Relaxed crystal structures

W3C2O2 (R-3m), relaxed in r2SCAN:
{"group": "R-3m", "cell": {"a": 2.884, "c": 64.776}, "sites": [["W", "6c", 0, 0, 0.0397], ["W", "6c", 0, 0, 0.0834], ["W", "6c", 0, 0, 0.127], ["C", "6c", 0, 0, 0.272], ["C", "6c", 0, 0, 0.2279], ["O", "6c", 0, 0, 0.3122], ["O", "6c", 0, 0, 0.1878]]}

W4C3O2 (R-3m), relaxed in r2SCAN:
{"group": "R-3m", "cell": {"a": 2.891, "c": 81.801}, "sites": [["W", "6c", 0, 0, 0.0314], ["W", "6c", 0, 0, 0.0659], ["W", "6c", 0, 0, 0.1008], ["W", "6c", 0, 0, 0.1353], ["C", "6c", 0, 0, 0.2848], ["C", "6c", 0, 0, 0.25], ["C", "6c", 0, 0, 0.2152], ["O", "6c", 0, 0, 0.3166], ["O", "6c", 0, 0, 0.1834]]}

W2Mo2C3O2 (R-3m), relaxed in r2SCAN:
{"group": "R-3m", "cell": {"a": 2.889, "c": 81.42}, "sites": [["Mo", "6c", 0, 0, 0.0312], ["W", "6c", 0, 0, 0.0658], ["W", "6c", 0, 0, 0.1008], ["Mo", "6c", 0, 0, 0.1354], ["C", "6c", 0, 0, 0.2849], ["C", "6c", 0, 0, 0.25], ["C", "6c", 0, 0, 0.2151], ["O", "6c", 0, 0, 0.3167], ["O", "6c", 0, 0, 0.1833]]}

WMo2C2O2 (R-3m), relaxed in r2SCAN:
{"group": "R-3m", "cell": {"a": 2.882, "c": 64.388}, "sites": [["Mo", "6c", 0, 0, 0.0394], ["W", "6c", 0, 0, 0.0833], ["Mo", "6c", 0, 0, 0.1272], ["C", "6c", 0, 0, 0.2722], ["C", "6c", 0, 0, 0.2279], ["O", "6c", 0, 0, 0.3123], ["O", "6c", 0, 0, 0.1877]]}

WMo2C2O2 (R-3m), relaxed in PBEsol:
{"group": "R-3m", "cell": {"a": 2.867, "c": 66.57}, "sites": [["Mo", "6c", 0, 0, 0.0414], ["W", "6c", 0, 0, 0.0837], ["Mo", "6c", 0, 0, 0.1259], ["C", "6c", 0, 0, 0.271], ["C", "6c", 0, 0, 0.2284], ["O", "6c", 0, 0, 0.3098], ["O", "6c", 0, 0, 0.1895]]}

WMo2C2O2 (R-3m), relaxed in r2SCAN:
{"group": "R-3m", "cell": {"a": 2.898, "c": 31.766}, "sites": [["W", "3a", 0, 0, 0], ["Mo", "6c", 0, 0, 0.4199], ["C", "6c", 0, 0, 0.2891], ["O", "6c", 0, 0, 0.2092]]}
